Relaxed structures from a DFT study of B on Ga's site at the intrinsic stacking fault on (111) in GaSb (F-43m)

They can include metastable forms and reference structures, such as a clean host or a free molecule. Learned potentials proposed many of the starting structures, and made any amorphous part.

A guest at one site (BGa95Sb96), relaxed in r2SCAN:
192
Lattice="13.009 -7.5107 0 0 15.0215 0 0 0 28.3559" pbc="T T T"
Sb 6.506 -3.757 2.646
Sb 10.836 -3.753 2.634
Sb 4.336 -0.001 2.638
Sb 8.674 -0.002 2.646
Sb 2.167 3.756 2.638
Sb 6.508 3.757 2.634
Sb 10.838 3.754 2.646
Sb 0 7.513 2.646
Sb 4.335 7.513 2.646
Sb 8.67 7.509 2.646
Sb 13.008 7.51 2.638
Sb 2.167 11.261 2.634
Ga 8.676 -5.01 3.536
Ga 13.004 -5.005 3.517
Ga 6.504 -1.252 3.529
Ga 10.844 -1.254 3.536
Ga 4.341 2.506 3.517
Ga 8.669 2.501 3.536
Ga 2.168 6.258 3.529
Ga 6.501 6.257 3.536
Ga 10.841 6.259 3.529
Ga -0.001 10.018 3.536
Ga 4.336 10.018 3.536
Ga 2.168 13.764 3.517
Sb 13.003 -5.005 6.173
Sb 6.504 -1.252 6.187
Sb 10.849 -1.256 6.197
Sb 4.342 2.506 6.173
Sb 8.665 2.498 6.197
Sb 13.008 2.512 6.197
Sb 2.168 6.258 6.187
Sb 6.496 6.255 6.197
Sb 10.84 6.258 6.187
Sb 4.337 10.023 6.197
Sb 8.679 10.008 6.197
Sb 2.168 13.763 6.173
Ga 2.168 1.251 7.02
Ga 10.852 -6.265 7.088
Ga 4.336 -2.491 7.088
Ga 8.674 -2.504 7.071
Ga 6.493 1.245 7.088
Ga 10.841 1.252 7.078
Ga 0.011 5 7.088
Ga 4.325 5 7.088
Ga 8.672 5.006 7.071
Ga 2.168 8.763 7.071
Ga 6.504 8.762 7.079
Ga 0.001 12.531 7.087
Sb 10.865 -6.267 9.749
Sb 4.331 -2.48 9.749
Sb 8.67 -2.503 9.724
Sb 6.48 1.244 9.749
Sb 2.168 1.251 9.667
Sb 10.84 1.251 9.735
Sb 0.018 4.99 9.75
Sb 4.318 4.99 9.75
Sb 8.676 5.008 9.723
Sb 2.168 8.758 9.723
Sb 6.504 8.762 9.735
Sb 0.005 12.542 9.749
Ga 10.839 -3.754 10.608
Ga 6.499 -3.748 10.615
Ga 8.663 0.001 10.615
Ga 6.508 3.756 10.608
Ga 10.848 3.762 10.615
Ga 0.003 7.501 10.615
Ga 4.333 7.501 10.615
Ga 8.683 7.512 10.615
Ga 2.169 11.263 10.608
Ga 0.05 0.029 10.669
Ga 4.287 0.029 10.669
Ga 2.169 3.697 10.669
Sb 6.463 -3.719 13.283
Sb 10.826 -3.747 13.274
Sb 8.619 0.017 13.283
Sb 6.52 3.764 13.274
Sb 10.883 3.793 13.283
Sb 0.011 7.456 13.283
Sb 4.324 7.455 13.283
Sb 8.726 7.528 13.283
Sb 2.169 11.248 13.274
Sb 0.235 0.136 13.364
Sb 4.101 0.136 13.364
Sb 2.168 3.483 13.364
Ga 10.927 -6.242 14.169
Ga 8.655 -2.495 14.17
Ga 4.278 -2.438 14.169
B 2.167 1.251 14.151
Ga 6.417 1.268 14.169
Ga 10.84 1.251 14.158
Ga 0.028 4.923 14.169
Ga 4.307 4.923 14.169
Ga 8.689 5.016 14.17
Ga 2.167 8.743 14.17
Ga 6.504 8.762 14.158
Ga 0.058 12.584 14.169
Sb 2.169 1.252 16.541
Sb 10.843 -6.255 16.833
Sb 4.334 -2.504 16.833
Sb 8.674 -2.503 16.837
Sb 6.505 1.256 16.833
Sb 10.842 1.252 16.828
Sb -0.001 5.005 16.833
Sb 4.34 5.005 16.833
Sb 8.675 5.008 16.837
Sb 2.169 8.763 16.837
Sb 6.505 8.763 16.828
Sb 0.005 12.518 16.833
Ga 0.041 0.024 17.642
Ga 4.299 0.024 17.641
Ga 2.17 3.711 17.642
Ga 6.506 -3.756 17.718
Ga 10.843 -3.754 17.725
Ga 8.675 0.002 17.718
Ga 6.506 3.756 17.725
Ga 10.843 3.755 17.718
Ga 0 7.512 17.718
Ga 4.339 7.511 17.718
Ga 8.674 7.513 17.718
Ga 2.17 11.267 17.725
Sb 0.027 0.016 20.315
Sb 4.31 0.016 20.314
Sb 2.168 3.725 20.314
Sb 10.84 -3.755 20.376
Sb 8.67 0.004 20.369
Sb 13.007 -0.004 20.369
Sb 6.505 3.756 20.376
Sb 10.846 3.756 20.369
Sb 4.339 7.507 20.369
Sb 8.675 7.515 20.369
Sb 2.168 11.266 20.376
Sb 6.5 11.267 20.369
Ga 2.169 -1.245 21.244
Ga 6.483 -1.238 21.221
Ga 0.006 2.501 21.244
Ga 4.332 2.501 21.244
Ga 2.169 6.234 21.221
Ga 10.863 6.272 21.221
Ga 8.671 -5.004 21.257
Ga 10.838 -1.251 21.257
Ga 8.676 2.507 21.257
Ga 6.509 6.26 21.257
Ga 0.002 10.011 21.257
Ga 4.335 10.011 21.257
Sb 8.671 -5.006 23.912
Sb 10.839 -1.251 23.913
Sb 2.168 -1.249 23.903
Sb 6.493 -1.245 23.887
Sb 0.002 2.502 23.903
Sb 4.333 2.502 23.903
Sb 8.674 2.505 23.912
Sb 2.168 6.246 23.887
Sb 6.506 6.26 23.913
Sb 10.852 6.266 23.887
Sb 0 10.012 23.912
Sb 4.336 10.012 23.913
Ga 10.843 -6.258 24.792
Ga 4.335 -2.502 24.792
Ga 8.662 -2.497 24.786
Ga 2.168 1.252 24.796
Ga 6.503 1.253 24.791
Ga 10.841 1.252 24.801
Ga 0.001 5.006 24.792
Ga 4.336 5.006 24.792
Ga 8.683 5.014 24.786
Ga 2.168 8.751 24.786
Ga 6.505 8.763 24.801
Ga 0.001 12.52 24.791
Sb 8.666 -2.5 27.446
Sb 8.678 5.011 27.446
Sb 2.167 8.755 27.446
Sb 10.84 -6.259 27.45
Sb 4.336 -2.504 27.45
Sb 2.168 1.252 27.452
Sb 6.504 1.251 27.45
Sb 10.84 1.252 27.457
Sb -0.001 5.007 27.45
Sb 4.336 5.007 27.45
Sb 6.504 8.762 27.457
Sb -0.001 12.518 27.45
Ga 6.504 -3.755 28.343
Ga 10.836 -3.753 28.331
Ga -0.001 0 28.337
Ga 4.337 0 28.337
Ga 8.672 0 28.343
Ga 2.168 3.756 28.338
Ga 6.509 3.758 28.331
Ga 10.841 3.756 28.343
Ga 0 7.51 28.343
Ga 4.336 7.51 28.343
Ga 8.673 7.511 28.343
Ga 2.168 11.261 28.331

A guest at one site (BGa95Sb96), relaxed in r2SCAN:
192
Lattice="13.009 -7.5107 0 0 15.0215 0 0 0 28.3559" pbc="T T T"
Ga 6.513 -3.76 -0.001
Ga 6.498 3.751 -0.001
Ga 0.001 7.519 -0.001
Sb 10.841 -3.753 2.647
Sb -0.001 0 2.639
Sb 4.338 -0.001 2.647
Sb 8.672 0 2.641
Sb 2.168 3.758 2.647
Sb 10.838 3.754 2.647
Sb 4.336 7.51 2.641
Sb 8.67 7.509 2.647
Sb 2.17 11.265 2.647
Sb 6.52 -3.765 2.661
Sb 6.488 3.746 2.661
Sb -0.001 7.529 2.661
Ga 2.169 -1.252 3.523
Ga 6.509 -1.256 3.531
Ga 10.842 -1.246 3.531
Ga 0 2.504 3.523
Ga 8.667 2.502 3.531
Ga 2.167 6.265 3.531
Ga 6.5 6.255 3.531
Ga 10.84 6.259 3.523
Ga 4.342 10.013 3.531
Ga 8.692 -5.018 3.564
Ga 4.317 2.492 3.564
Ga 0 10.037 3.564
Sb 8.709 -5.028 6.233
Sb 2.167 -1.251 6.179
Sb 6.51 -1.257 6.187
Sb 10.841 -1.243 6.187
Sb -0.001 2.503 6.179
Sb 4.299 2.483 6.233
Sb 8.664 2.5 6.187
Sb 2.166 6.267 6.187
Sb 6.497 6.254 6.187
Sb 10.84 6.259 6.179
Sb 4.343 10.011 6.187
Sb -0.001 10.057 6.233
Ga 10.891 -6.288 7.131
Ga 4.337 -2.504 7.06
Ga 8.681 -2.509 7.074
Ga 2.117 1.223 7.131
Ga 6.495 1.248 7.074
Ga 10.842 1.263 7.074
Ga 0 5.009 7.061
Ga 4.327 5.002 7.074
Ga 8.671 5.007 7.06
Ga 2.167 8.773 7.074
Ga 6.514 8.759 7.074
Ga 0 12.577 7.131
Sb 4.348 -2.511 9.711
Sb 8.714 -2.536 9.725
Sb 6.454 1.232 9.726
Sb 10.848 1.306 9.725
Sb -0.001 5.021 9.712
Sb 4.293 4.974 9.726
Sb 8.659 5 9.711
Sb 6.554 8.743 9.726
Sb 2.16 8.816 9.725
Sb 11.073 -6.393 9.809
Sb 1.935 1.118 9.81
Sb -0.001 12.787 9.809
Ga 6.521 -3.764 10.6
Ga 10.897 -3.821 10.607
B 0.001 0.001 10.594
Ga 4.251 -0.016 10.606
Ga 8.673 0.001 10.603
Ga 2.111 3.69 10.607
Ga 6.487 3.746 10.6
Ga 10.87 3.838 10.606
Ga 0 7.53 10.6
Ga 4.337 7.511 10.603
Ga 8.758 7.495 10.607
Ga 2.139 11.348 10.606
Sb 0 0 12.988
Sb 6.503 -3.755 13.269
Sb 10.842 -3.753 13.271
Sb 4.337 -0.003 13.271
Sb 8.672 0 13.274
Sb 2.165 3.757 13.272
Sb 6.504 3.755 13.269
Sb 10.837 3.756 13.271
Sb -0.001 7.51 13.269
Sb 4.336 7.51 13.274
Sb 8.671 7.507 13.271
Sb 2.171 11.267 13.271
Ga 10.877 -6.281 14.085
Ga 2.13 1.23 14.085
Ga -0.001 12.56 14.085
Ga 4.335 -2.504 14.165
Ga 8.669 -2.505 14.163
Ga 13.008 -2.504 14.165
Ga 10.842 1.25 14.163
Ga 6.503 1.254 14.163
Ga 4.338 5.005 14.163
Ga 8.671 5.006 14.165
Ga 2.165 8.76 14.163
Ga 6.503 8.765 14.163
Sb 10.867 -6.273 16.775
Sb 4.342 -2.505 16.83
Sb 8.678 -2.506 16.83
Sb 2.145 1.238 16.775
Sb 6.503 1.251 16.83
Sb 10.843 1.256 16.83
Sb 0.001 5.011 16.83
Sb 4.335 5.005 16.831
Sb 8.671 5.005 16.83
Sb 2.169 8.767 16.83
Sb 6.51 8.761 16.83
Sb 0.002 12.547 16.775
Ga 6.51 -3.756 17.72
Ga 10.848 -3.772 17.697
Ga 0.002 0.001 17.723
Ga 4.321 0.005 17.697
Ga 8.675 0.001 17.719
Ga 2.165 3.739 17.697
Ga 6.504 3.754 17.72
Ga 10.855 3.769 17.696
Ga 0.002 7.515 17.72
Ga 4.339 7.511 17.719
Ga 8.692 7.516 17.697
Ga 2.158 11.279 17.697
Sb 6.505 -3.756 20.373
Sb 10.842 -3.765 20.357
Sb 0.001 -0.001 20.375
Sb 4.33 0.003 20.357
Sb 8.674 -0.001 20.373
Sb 2.169 3.746 20.357
Sb 6.506 3.755 20.373
Sb 10.849 3.759 20.356
Sb 0.001 7.51 20.373
Sb 4.337 7.51 20.373
Sb 8.681 7.514 20.357
Sb 2.162 11.27 20.357
Ga 10.842 -1.26 21.25
Ga 6.499 -1.249 21.25
Ga 8.681 2.507 21.25
Ga 2.169 6.251 21.25
Ga 6.512 6.262 21.25
Ga 4.331 10.018 21.25
Ga 8.675 -5.008 21.255
Ga 2.171 -1.253 21.256
Ga 0.001 2.504 21.257
Ga 4.336 2.502 21.255
Ga 10.841 6.258 21.256
Ga 0.001 10.016 21.254
Sb 8.674 -5.008 23.911
Sb 2.171 -1.253 23.915
Sb 6.502 -1.251 23.909
Sb 10.842 -1.256 23.91
Sb 0.001 2.505 23.915
Sb 4.337 2.503 23.911
Sb 8.677 2.505 23.909
Sb 2.169 6.255 23.91
Sb 6.509 6.26 23.909
Sb 10.84 6.257 23.915
Sb 0.001 10.014 23.911
Sb 4.334 10.016 23.909
Ga 10.842 -6.259 24.8
Ga 4.339 -2.505 24.807
Ga 8.672 -2.504 24.796
Ga 10.843 1.249 24.796
Ga 2.17 1.251 24.8
Ga 6.507 1.253 24.796
Ga 0.001 5.008 24.807
Ga 4.34 5.007 24.796
Ga 8.673 5.006 24.807
Ga 2.169 8.76 24.796
Ga 6.504 8.764 24.796
Ga 0.001 12.517 24.799
Sb 10.84 -6.259 27.457
Sb 4.341 -2.507 27.467
Sb 8.672 -2.504 27.455
Sb 2.169 1.252 27.457
Sb 6.505 1.252 27.454
Sb 10.841 1.251 27.454
Sb 0 5.012 27.467
Sb 4.337 5.006 27.455
Sb 8.668 5.004 27.467
Sb 2.168 8.761 27.454
Sb 6.504 8.763 27.454
Sb 0 12.516 27.456
Ga 10.84 -3.755 28.345
Ga 0.001 0 28.34
Ga 4.339 0.001 28.345
Ga 8.673 0 28.341
Ga 2.171 3.756 28.345
Ga 10.842 3.753 28.344
Ga 4.337 7.51 28.341
Ga 8.672 7.512 28.345
Ga 2.168 11.264 28.345

A guest at one site (BGa95Sb96), relaxed in r2SCAN:
192
Lattice="13.009 -7.5107 0 0 15.0215 0 0 0 28.3559" pbc="T T T"
Sb 6.498 -3.752 2.628
Sb 10.841 -3.755 2.633
Sb 0 0 2.637
Sb 4.337 -0.001 2.633
Sb 8.673 0 2.642
Sb 2.168 3.755 2.633
Sb 6.511 3.758 2.628
Sb 10.841 3.755 2.633
Sb 0 7.503 2.628
Sb 4.337 7.51 2.642
Sb 8.672 7.51 2.633
Sb 2.169 11.265 2.633
Ga 8.669 -5.005 3.514
Ga 2.17 -1.253 3.521
Ga 6.504 -1.252 3.527
Ga 10.843 -1.253 3.527
Ga 0.001 2.505 3.521
Ga 4.342 2.506 3.514
Ga 8.674 2.505 3.527
Ga 2.168 6.258 3.527
Ga 6.507 6.258 3.527
Ga 10.841 6.258 3.521
Ga 0.001 10.009 3.514
Ga 4.337 10.015 3.527
Sb 8.669 -5.005 6.173
Sb 2.17 -1.253 6.178
Sb 6.505 -1.254 6.187
Sb 10.843 -1.251 6.187
Sb 0.001 2.505 6.178
Sb 4.342 2.506 6.173
Sb 8.672 2.504 6.187
Sb 2.167 6.259 6.187
Sb 6.505 6.257 6.187
Sb 10.84 6.258 6.178
Sb 0.001 10.009 6.173
Sb 4.339 10.015 6.187
Ga 10.837 -6.257 7.054
Ga 4.336 -2.503 7.077
Ga 8.676 -2.505 7.073
Ga 6.503 1.25 7.073
Ga 2.174 1.254 7.054
Ga 10.842 1.255 7.073
Ga 0.001 5.005 7.077
Ga 4.335 5.006 7.073
Ga 8.676 5.008 7.077
Ga 2.17 8.765 7.073
Ga 6.508 8.761 7.073
Ga 0.001 12.513 7.054
Sb 10.836 -6.257 9.708
Sb 4.333 -2.502 9.736
Sb 8.679 -2.507 9.732
Sb 6.5 1.248 9.732
Sb 2.174 1.254 9.708
Sb 10.841 1.258 9.732
Sb 0.001 5.002 9.736
Sb 4.331 5.004 9.732
Sb 8.677 5.009 9.736
Sb 2.169 8.768 9.732
Sb 6.51 8.759 9.732
Sb 0.001 12.512 9.708
Ga 6.506 -3.755 10.614
Ga 10.845 -3.766 10.631
Ga 0.001 0 10.563
Ga 4.327 0.003 10.632
Ga 8.674 0 10.618
Ga 2.166 3.744 10.632
Ga 6.505 3.755 10.613
Ga 10.85 3.763 10.632
Ga 0.001 7.511 10.614
Ga 4.337 7.511 10.618
Ga 8.685 7.514 10.632
Ga 2.161 11.274 10.631
Sb 0 0 13.225
Sb 6.505 -3.756 13.283
Sb 10.846 -3.781 13.31
Sb 4.312 0.008 13.31
Sb 8.673 0 13.291
Sb 2.164 3.73 13.31
Sb 6.504 3.755 13.283
Sb 10.861 3.772 13.31
Sb 0 7.511 13.283
Sb 4.336 7.51 13.291
Sb 8.697 7.519 13.31
Sb 2.149 11.282 13.31
Ga 10.891 -6.289 14.233
Ga 4.336 -2.505 14.175
Ga 8.677 -2.511 14.176
Ga 2.117 1.222 14.233
Ga 6.495 1.25 14.176
Ga 10.844 1.259 14.176
Ga -0.001 5.007 14.175
Ga 4.331 4.999 14.176
Ga 8.671 5.006 14.175
Ga 2.164 8.77 14.176
Ga 6.513 8.761 14.176
Ga -0.001 12.576 14.233
Sb 4.348 -2.51 16.842
Sb 8.712 -2.538 16.843
Sb 6.455 1.237 16.843
Sb 10.854 1.304 16.843
Sb 0.001 5.02 16.842
Sb 4.299 4.972 16.843
Sb 8.662 5.001 16.842
Sb 6.556 8.748 16.843
Sb 2.158 8.814 16.842
Sb 11.075 -6.394 16.928
Sb 1.936 1.117 16.928
Sb 0.001 12.788 16.928
Ga 6.521 -3.763 17.726
Ga 10.893 -3.822 17.726
B 0.002 0.001 17.719
Ga 4.254 -0.01 17.726
Ga 8.674 0.001 17.715
Ga 2.119 3.688 17.726
Ga 6.491 3.747 17.726
Ga 10.876 3.834 17.726
Ga 0.002 7.529 17.726
Ga 4.338 7.511 17.715
Ga 8.758 7.501 17.726
Ga 2.136 11.344 17.726
Sb 0 0 20.084
Sb 6.508 -3.758 20.377
Sb 10.842 -3.755 20.373
Sb 4.336 -0.001 20.373
Sb 8.672 0 20.368
Sb 2.167 3.755 20.373
Sb 6.5 3.753 20.377
Sb 10.84 3.756 20.373
Sb 0 7.515 20.377
Sb 4.336 7.51 20.368
Sb 8.673 7.509 20.373
Sb 2.169 11.267 20.373
Ga 2.129 -1.228 21.178
Ga 0 2.458 21.178
Ga 10.881 6.282 21.178
Ga 8.677 -5.009 21.258
Ga 6.507 -1.253 21.254
Ga 10.841 -1.25 21.254
Ga 4.333 2.501 21.258
Ga 8.671 2.503 21.254
Ga 2.168 6.261 21.254
Ga 6.503 6.258 21.254
Ga 0 10.019 21.258
Ga 4.338 10.013 21.254
Sb 8.674 -5.008 23.913
Sb 10.839 -1.255 23.908
Sb 2.141 -1.237 23.853
Sb 6.502 -1.249 23.908
Sb 0 2.472 23.853
Sb 4.335 2.503 23.913
Sb 8.676 2.503 23.907
Sb 2.169 6.256 23.908
Sb 6.506 6.262 23.908
Sb 10.867 6.274 23.853
Sb 0 10.016 23.913
Sb 4.333 10.014 23.908
Ga 10.847 -6.262 24.785
Ga 4.314 -2.491 24.759
Ga 8.67 -2.504 24.796
Ga 2.163 1.249 24.785
Ga 10.843 1.249 24.795
Ga 6.506 1.255 24.795
Ga 0 4.982 24.759
Ga 4.339 5.007 24.796
Ga 8.695 5.02 24.759
Ga 2.167 8.76 24.796
Ga 6.503 8.765 24.796
Ga 0 12.524 24.785
Sb 10.843 -6.261 27.443
Sb 4.325 -2.498 27.425
Sb 2.165 1.25 27.443
Sb 0 4.994 27.425
Sb 8.684 5.013 27.425
Sb 0 12.521 27.443
Sb 8.671 -2.503 27.451
Sb 10.841 1.249 27.451
Sb 6.506 1.252 27.451
Sb 4.338 5.008 27.451
Sb 2.168 8.76 27.451
Sb 6.503 8.763 27.451
Ga 10.842 -3.757 28.33
Ga 6.494 -3.75 28.324
Ga 0 0 28.336
Ga 4.335 0 28.33
Ga 8.673 0 28.34
Ga 2.168 3.753 28.33
Ga 6.515 3.761 28.324
Ga 10.842 3.757 28.33
Ga 0 7.498 28.324
Ga 4.337 7.511 28.34
Ga 8.675 7.511 28.33
Ga 2.167 11.267 28.33

A guest at one site (BGa95Sb96), relaxed in r2SCAN:
192
Lattice="13.009 -7.5107 0 0 15.0215 0 0 0 28.3559" pbc="T T T"
Sb 6.502 -3.755 2.631
Sb 10.843 -3.756 2.634
Sb 0.027 0.015 2.576
Sb 4.31 0.015 2.577
Sb 8.672 0.002 2.631
Sb 2.169 3.725 2.576
Sb 6.504 3.755 2.634
Sb 10.845 3.755 2.631
Sb -0.001 7.508 2.631
Sb 4.338 7.508 2.631
Sb 8.675 7.513 2.631
Sb 2.169 11.267 2.634
Ga 8.673 -5.004 3.518
Ga 10.839 -1.253 3.518
Ga 2.169 -1.246 3.507
Ga 6.484 -1.239 3.484
Ga 0.007 2.501 3.507
Ga 4.332 2.501 3.507
Ga 8.675 2.506 3.518
Ga 2.169 6.234 3.483
Ga 6.508 6.258 3.518
Ga 10.864 6.271 3.484
Ga 0.003 10.012 3.518
Ga 4.336 10.012 3.518
Sb 6.495 -1.247 6.15
Sb 2.169 6.245 6.149
Sb 10.853 6.264 6.15
Sb 8.673 -5.007 6.174
Sb 10.841 -1.252 6.174
Sb 2.169 -1.25 6.166
Sb 0.004 2.501 6.165
Sb 4.335 2.501 6.165
Sb 8.675 2.503 6.174
Sb 6.507 6.259 6.174
Sb 0.001 10.012 6.174
Sb 4.338 10.012 6.174
Ga 8.665 -2.499 7.047
Ga 8.684 5.012 7.047
Ga 2.17 8.751 7.047
Ga 10.845 -6.26 7.054
Ga 4.337 -2.502 7.054
Ga 2.17 1.251 7.058
Ga 6.504 1.251 7.054
Ga 10.842 1.251 7.063
Ga 0.003 5.004 7.054
Ga 4.337 5.005 7.054
Ga 6.506 8.762 7.063
Ga 0.003 12.519 7.054
Sb 4.338 -2.504 9.711
Sb 8.669 -2.502 9.706
Sb 6.505 1.249 9.711
Sb 2.169 1.25 9.714
Sb 10.842 1.25 9.719
Sb 0.002 5.006 9.711
Sb 4.336 5.006 9.711
Sb 8.678 5.008 9.706
Sb 2.169 8.756 9.706
Sb 6.506 8.761 9.719
Sb 10.842 8.76 9.711
Sb 0 12.517 9.711
Ga 6.507 -3.755 10.607
Ga 10.84 -3.755 10.596
Ga 0.001 -0.001 10.604
Ga 4.338 -0.001 10.605
Ga 8.673 -0.002 10.607
Ga 2.17 3.755 10.604
Ga 6.508 3.756 10.596
Ga 10.842 3.756 10.607
Ga 0.003 7.509 10.607
Ga 4.336 7.509 10.607
Ga 8.675 7.508 10.607
Ga 2.17 11.262 10.597
Sb 6.508 -3.755 13.281
Sb 10.841 -3.757 13.271
Sb 4.337 -0.002 13.277
Sb 8.672 -0.005 13.281
Sb 2.168 3.755 13.277
Sb 6.504 3.754 13.271
Sb 10.838 3.756 13.281
Sb 0.003 7.511 13.281
Sb 4.333 7.511 13.281
Sb 8.673 7.506 13.281
Sb 2.168 11.265 13.271
Sb -0.001 15.02 13.277
Ga 10.84 -6.259 14.171
Ga 8.678 -2.509 14.183
Ga 13.007 -2.506 14.171
Ga 2.167 1.25 14.167
Ga 6.504 1.252 14.172
Ga 10.84 1.25 14.17
Ga 4.337 5.005 14.171
Ga 8.665 5.002 14.183
Ga 2.167 8.768 14.183
Ga 6.504 8.761 14.17
Ga 0 12.515 14.172
Ga 4.335 12.515 14.172
Sb 4.339 -2.504 16.844
Sb 2.169 1.252 16.836
Sb 6.506 1.25 16.844
Sb 10.841 1.252 16.84
Sb 0.001 5.01 16.843
Sb 4.336 5.01 16.843
Sb 13.007 5.007 16.844
Sb 6.505 8.763 16.84
Sb 10.84 8.761 16.843
Sb 8.689 -2.513 16.858
Sb 8.657 4.998 16.858
Sb 2.169 8.782 16.858
Ga 6.511 -3.756 17.733
Ga 0.001 0.001 17.724
Ga 4.337 0.001 17.724
Ga 8.677 -0.003 17.732
Ga 2.169 3.756 17.724
Ga 10.837 3.755 17.732
Ga 0.003 7.516 17.732
Ga 4.335 7.516 17.732
Ga 8.67 7.507 17.732
Ga 10.862 -3.766 17.763
Ga 6.485 3.744 17.763
Ga 2.169 11.29 17.764
Sb 6.511 -3.757 20.386
Sb 10.877 -3.776 20.43
Sb -0.001 0 20.378
Sb 4.336 0.001 20.378
Sb 8.677 -0.005 20.386
Sb 6.467 3.735 20.43
Sb 2.168 3.756 20.378
Sb 10.833 3.754 20.386
Sb 0.001 7.518 20.386
Sb 4.334 7.518 20.386
Sb 8.667 7.506 20.386
Sb 2.168 11.309 20.43
Ga 8.682 -5.01 21.27
Ga 6.504 -1.251 21.264
Ga 10.848 -1.257 21.27
Ga 2.168 -1.192 21.329
Ga 0.051 2.475 21.329
Ga 4.285 2.475 21.329
Ga 8.663 2.501 21.271
Ga 2.168 6.26 21.264
Ga 6.496 6.254 21.27
Ga 10.84 6.259 21.264
Ga 0.001 10.025 21.271
Ga 4.335 10.025 21.271
Sb 8.721 -5.024 23.923
Sb 6.513 -1.256 23.918
Sb 10.879 -1.283 23.923
Sb 8.624 2.487 23.923
Sb 6.465 6.227 23.923
Sb 2.167 6.27 23.917
Sb 10.831 6.255 23.918
Sb 0.008 10.066 23.923
Sb 4.328 10.065 23.923
Sb 2.167 -0.984 24.01
Sb 0.23 2.371 24.01
Sb 4.105 2.372 24.01
Ga 10.924 -6.268 24.802
Ga 8.687 -2.51 24.797
Ga 4.303 -2.426 24.803
Ga 6.421 1.243 24.803
B 2.169 1.253 24.798
Ga 10.841 1.253 24.795
Ga 0.05 4.941 24.802
Ga 4.286 4.942 24.803
Ga 8.658 5 24.797
Ga 2.168 8.78 24.797
Ga 6.505 8.764 24.795
Ga 0.033 12.596 24.803
Sb 2.168 1.252 27.166
Sb 10.841 1.252 27.449
Sb 6.504 8.763 27.449
Sb 10.84 -6.26 27.452
Sb 4.338 -2.502 27.452
Sb 8.676 -2.505 27.452
Sb 6.505 1.251 27.452
Sb 0.001 5.009 27.451
Sb 4.335 5.009 27.452
Sb 8.67 5.006 27.452
Sb 13.007 5.008 27.452
Sb 2.168 8.767 27.452
Ga 6.507 -3.756 28.334
Ga 10.844 -3.756 28.335
Ga 0.039 0.023 28.257
Ga 4.298 0.023 28.257
Ga 8.675 -0.001 28.334
Ga 2.168 3.711 28.257
Ga 6.502 3.755 28.335
Ga 10.839 3.755 28.334
Ga 0.001 7.514 28.334
Ga 4.336 7.514 28.334
Ga 8.671 7.51 28.334
Ga 2.169 11.27 28.335
